Relaxed structures: Fm-3m NbN(100) on P4132 Mo3Al2C(100)

5 cells of NbN(100) on 1 of Mo3Al2C(100), with [031] along [010]; the film is strained by −1.7% and −1.7% in the plane and +0.9% along its normal. The learned potential PET-MAD placed the film on the substrate, for up to three pairs of terminations. DFT then relaxed up to 6 Å on each side of the interface, with the rest of the substrate held and the rest of the film rigid, and the same atoms of each slab alone.

The interface (14 Al, 7 C, 21 Mo, 30 N and 30 Nb atoms), relaxed in r2SCAN+rVV10:
102
Lattice="6.8465 0 0 0 6.8465 0 0 0 38.4" pbc="T T F"
Al 2.289 1.862 7.014
Mo 6.739 0.859 7.356
Al 4.651 5.839 7.704
Mo 0.247 4.286 7.849
C 5.948 2.663 8.116
Al 2.976 3.885 8.504
Mo 1.985 6.47 8.497
Mo 4.394 1.456 8.824
Mo 0.742 2.014 9.494
Al 6.348 6.327 9.594
C 2.567 0.933 9.938
Mo 5.465 3.733 9.974
Al 1.282 4.637 10.366
Mo 3.78 6.05 10.53
Mo 3.1 2.554 11.146
Al 5.604 1.244 11.298
Mo 1.384 0.321 11.677
C 4.258 4.28 11.655
Al 0.454 2.965 12.091
Mo 5.954 5.47 12.236
Mo 2.567 4.803 12.855
Al 3.881 0.457 12.98
Mo 4.805 3.087 13.355
C 0.846 6.005 13.38
Al 2.192 2.199 13.804
Mo 6.524 0.884 13.911
Mo 0.315 4.273 14.56
Al 4.62 5.596 14.755
C 5.976 2.627 15.081
Mo 2.015 6.541 15.079
Mo 4.329 1.43 15.618
Al 2.829 3.946 15.61
Mo 0.812 2.036 16.261
Al 6.387 6.298 16.447
C 2.578 0.883 16.712
Mo 5.278 3.753 16.812
Al 0.964 4.347 17.524
Mo 3.909 6.226 17.494
Al 5.717 1.352 18.12
Mo 3.043 2.401 18.077
Mo 1.39 0.071 18.197
C 3.867 4.313 18.253
Nb 2.423 4.757 19.834
Nb 5.017 3.442 19.897
Nb 6.352 6.043 19.937
Nb 3.706 0.583 20.024
Nb 0.894 2.058 19.953
N 5.708 1.334 20.321
N 2.974 2.668 20.275
N 0.263 4.071 20.287
N 1.633 6.774 20.303
N 4.376 5.445 20.493
N 0.957 1.996 22.188
N 2.314 4.744 22.203
N 6.4 6.114 22.208
N 5.046 3.359 22.253
N 3.674 0.633 22.436
Nb 5.754 1.332 22.534
Nb 2.982 2.705 22.549
Nb 0.265 4.063 22.489
Nb 1.588 6.774 22.528
Nb 4.369 5.401 22.582
Nb 0.928 1.977 24.424
Nb 5.029 3.336 24.511
Nb 2.301 4.732 24.466
Nb 6.401 6.088 24.476
Nb 3.688 0.607 24.808
N 2.949 2.701 24.85
N 1.575 6.781 24.842
N 5.793 1.301 24.873
N 0.259 4.029 24.879
N 4.36 5.35 24.898
N 3.676 0.621 27
Nb 5.73 1.305 27
N 0.938 1.99 27
Nb 2.991 2.675 27
N 5.045 3.359 27
Nb 0.253 4.044 27
N 2.307 4.729 27
Nb 4.361 5.413 27
N 6.415 6.098 27
Nb 1.622 6.783 27
N 5.732 1.308 29.172
N 2.994 2.677 29.172
N 0.255 4.046 29.172
N 4.363 5.416 29.172
N 1.624 6.785 29.172
Nb 3.678 0.623 29.378
Nb 0.94 1.992 29.378
Nb 5.048 3.362 29.378
Nb 2.309 4.731 29.378
Nb 6.417 6.1 29.378
Nb 5.742 1.311 31.308
Nb 3.004 2.68 31.308
Nb 0.265 4.05 31.308
Nb 4.373 5.419 31.308
Nb 1.634 6.788 31.308
N 3.69 0.625 31.6
N 0.951 1.995 31.6
N 5.059 3.364 31.6
N 2.32 4.733 31.6
N 6.428 6.103 31.6

The strained slab of Fm-3m NbN(100) alone (30 N and 30 Nb atoms), relaxed in r2SCAN+rVV10:
60
Lattice="6.8465 0 0 0 6.8465 0 0 0 25.6" pbc="T T F"
N 5.506 1.199 6.921
N 2.767 2.567 6.924
N 0.029 3.937 6.921
N 4.137 5.307 6.921
N 1.399 6.677 6.921
Nb 3.456 0.516 7.3
Nb 0.715 1.886 7.3
Nb 4.825 3.255 7.3
Nb 2.085 4.625 7.301
Nb 6.194 5.992 7.3
Nb 5.517 1.21 9.258
Nb 2.781 2.582 9.26
Nb 0.041 3.95 9.258
Nb 4.148 5.317 9.258
Nb 1.407 6.685 9.258
N 3.461 0.524 9.489
N 0.725 1.894 9.49
N 4.833 3.262 9.492
N 2.093 4.632 9.493
N 6.2 6.001 9.492
N 5.467 1.187 11.512
N 2.729 2.556 11.516
N 6.837 3.925 11.515
N 4.098 5.293 11.51
N 1.357 6.664 11.511
Nb 3.387 0.482 11.833
Nb 0.648 1.854 11.834
Nb 4.758 3.224 11.835
Nb 2.017 4.594 11.835
Nb 6.124 5.962 11.835
N 3.746 0.63 13.922
Nb 5.8 1.314 13.922
N 1.007 1.999 13.922
Nb 3.061 2.684 13.922
N 5.115 3.368 13.922
Nb 0.322 4.053 13.922
N 2.376 4.738 13.922
Nb 4.43 5.422 13.922
N 6.484 6.107 13.922
Nb 1.692 6.792 13.922
N 5.802 1.317 16.094
N 3.063 2.686 16.094
N 0.325 4.056 16.094
N 4.432 5.425 16.094
N 1.694 6.794 16.094
Nb 3.748 0.632 16.3
Nb 1.009 2.001 16.3
Nb 5.117 3.371 16.3
Nb 2.379 4.74 16.3
Nb 6.487 6.109 16.3
Nb 5.812 1.32 18.23
Nb 3.073 2.689 18.23
Nb 0.335 4.059 18.23
Nb 4.443 5.428 18.23
Nb 1.704 6.797 18.23
N 3.759 0.634 18.521
N 1.021 2.004 18.521
N 5.129 3.373 18.521
N 2.39 4.742 18.521
N 6.498 6.112 18.521

The interface (14 Al, 7 C, 21 Mo, 30 N and 30 Nb atoms), relaxed in r2SCAN+rVV10:
102
Lattice="6.8465 0 0 0 6.8465 0 0 0 38.4" pbc="T T F"
Al 5.692 1.255 7.134
Mo 3.247 2.55 7.17
C 4.316 4.152 7.47
Al 0.597 3.223 7.728
Mo 1.369 0.498 7.856
Mo 5.711 5.453 8.086
Mo 2.709 4.857 8.675
Al 3.886 0.49 8.785
C 0.84 5.828 9.014
Mo 4.859 3.079 9.32
Al 2.159 2.248 9.637
Mo 6.521 0.754 9.798
Mo 0.316 4.384 10.382
Al 4.653 5.634 10.523
C 6.094 2.552 10.892
Mo 2.025 6.55 10.911
Al 2.97 3.92 11.317
Mo 4.305 1.396 11.485
Mo 0.875 2.063 12.099
Al 6.389 6.389 12.217
C 2.567 0.856 12.615
Mo 5.467 3.755 12.615
Al 1.253 4.684 13.016
Mo 3.805 6.049 13.171
Mo 3.115 2.556 13.801
Al 5.642 1.255 13.967
C 4.271 4.341 14.334
Mo 1.423 0.315 14.391
Al 0.547 2.956 14.741
Mo 6.112 5.428 14.864
Mo 2.466 4.804 15.452
Al 3.937 0.383 15.665
Mo 4.878 3.203 15.981
C 0.76 5.966 16.199
Mo 6.689 1.052 16.549
Al 2.298 2.193 16.497
Mo 0.47 4.002 17.278
Al 5.214 5.714 17.494
C 6.029 2.531 17.838
Mo 1.874 6.633 17.829
Al 3.099 4.162 17.984
Mo 4.294 1.4 18.066
Nb 6.527 0.747 19.667
Nb 5.262 3.511 19.651
Nb 2.346 2.118 19.783
Nb 1.014 4.834 19.819
Nb 3.827 6.161 19.878
N 1.738 0.045 20.026
N 4.503 1.434 20.151
N 0.365 2.756 20.241
N 3.118 4.135 20.179
N 5.895 5.555 20.226
N 6.544 0.71 22.014
N 2.434 2.094 22.036
N 5.181 3.477 22.019
N 3.78 6.208 22.152
N 1.076 4.833 22.259
Nb 1.749 0.076 22.392
Nb 4.501 1.43 22.357
Nb 0.351 2.753 22.363
Nb 3.142 4.117 22.377
Nb 5.849 5.529 22.378
Nb 6.521 0.703 24.262
Nb 2.417 2.079 24.275
Nb 5.181 3.457 24.284
Nb 3.772 6.163 24.44
Nb 1.077 4.805 24.629
N 1.701 0.088 24.685
N 4.482 1.419 24.701
N 0.36 2.707 24.71
N 3.171 4.062 24.715
N 5.836 5.511 24.694
Nb 1.743 0.031 26.828
N 6.535 0.716 26.828
Nb 4.481 1.4 26.828
N 2.427 2.085 26.828
Nb 0.373 2.77 26.828
N 5.166 3.454 26.828
Nb 3.112 4.139 26.828
N 1.058 4.824 26.828
Nb 5.851 5.508 26.828
N 3.797 6.193 26.828
N 1.745 0.029 28.999
N 4.483 1.398 28.999
N 0.375 2.767 28.999
N 3.114 4.137 28.999
N 5.853 5.506 28.999
Nb 6.538 0.713 29.206
Nb 2.43 2.083 29.206
Nb 5.168 3.452 29.206
Nb 1.06 4.821 29.206
Nb 3.799 6.191 29.206
Nb 1.755 0.026 31.135
Nb 4.494 1.395 31.135
Nb 0.386 2.764 31.135
Nb 3.124 4.133 31.135
Nb 5.863 5.503 31.135
N 6.549 0.711 31.427
N 2.441 2.08 31.427
N 5.179 3.45 31.427
N 1.071 4.819 31.427
N 3.81 6.188 31.427

The interface (14 Al, 7 C, 21 Mo, 30 N and 30 Nb atoms), relaxed in r2SCAN+rVV10:
102
Lattice="6.8465 0 0 0 6.8465 0 0 0 38.4" pbc="T T F"
C 4.33 4.23 7.075
Mo 1.5 0.388 7.285
Al 0.253 2.833 7.263
Mo 5.888 5.295 7.537
Mo 2.732 4.867 8.036
Al 4.029 0.559 8.099
C 0.856 5.922 8.566
Mo 4.791 3.133 8.836
Al 2.182 2.234 8.976
Mo 6.521 0.841 9.143
Mo 0.34 4.337 9.787
Al 4.65 5.667 9.929
Mo 2.036 6.544 10.316
C 6.063 2.545 10.365
Al 2.956 3.916 10.719
Mo 4.283 1.361 10.907
Mo 0.88 2.046 11.511
Al 6.393 6.389 11.639
C 2.566 0.843 12.039
Mo 5.467 3.761 12.019
Al 1.254 4.678 12.425
Mo 3.755 5.991 12.55
Mo 3.093 2.629 13.207
Al 5.613 1.267 13.343
Mo 1.415 0.329 13.778
C 4.329 4.25 13.788
Al 0.481 2.976 14.134
Mo 6.004 5.485 14.263
Mo 2.558 4.785 14.923
Al 3.917 0.483 15.065
Mo 4.877 3.094 15.546
C 0.793 5.974 15.49
Al 2.229 2.198 15.813
Mo 6.526 1.014 15.919
Mo 0.284 4.172 16.672
Al 4.702 5.658 16.778
Mo 2.049 6.581 17.002
C 5.906 2.421 17.412
Al 2.954 3.99 17.539
Mo 4.189 1.3 17.924
Mo 1.087 2.203 18.197
Al 6.619 6.571 18.222
Nb 4.475 5.697 19.719
Nb 0.578 4.424 19.784
Nb 1.911 0.306 19.94
Nb 5.932 1.794 19.944
Nb 3.219 3.059 20.029
N 3.919 0.965 20.122
N 6.608 6.439 20.191
N 1.177 2.386 20.314
N 5.312 3.783 20.257
N 2.522 5.104 20.349
N 4.572 5.793 22.082
N 1.838 0.326 22.212
N 5.947 1.693 22.154
N 0.5 4.424 22.167
N 3.229 3.034 22.316
Nb 5.307 3.781 22.441
Nb 6.61 6.464 22.42
Nb 3.917 0.958 22.486
Nb 1.143 2.365 22.526
Nb 2.53 5.124 22.487
Nb 5.959 1.703 24.375
Nb 0.522 4.433 24.433
Nb 4.614 5.777 24.36
Nb 1.881 0.343 24.455
Nb 3.237 3.065 24.72
N 3.959 0.95 24.78
N 1.115 2.368 24.815
N 5.334 3.76 24.789
N 2.563 5.165 24.809
N 6.641 6.498 24.792
N 1.862 0.327 26.92
Nb 3.916 1.011 26.92
N 5.97 1.696 26.92
Nb 1.177 2.381 26.92
N 3.231 3.065 26.92
Nb 5.285 3.75 26.92
N 0.492 4.435 26.92
Nb 2.546 5.119 26.92
N 4.6 5.804 26.92
Nb 6.654 6.489 26.92
N 3.918 1.014 29.091
N 1.179 2.383 29.091
N 5.287 3.752 29.091
N 2.549 5.122 29.091
N 6.656 6.491 29.091
Nb 1.864 0.329 29.297
Nb 5.972 1.698 29.297
Nb 3.233 3.068 29.297
Nb 0.495 4.437 29.297
Nb 4.603 5.806 29.297
Nb 3.928 1.017 31.227
Nb 1.189 2.386 31.227
Nb 5.297 3.755 31.227
Nb 2.559 5.125 31.227
Nb 6.667 6.494 31.227
N 1.875 0.331 31.519
N 5.983 1.7 31.519
N 3.244 3.07 31.519
N 0.506 4.439 31.519
N 4.614 5.808 31.519
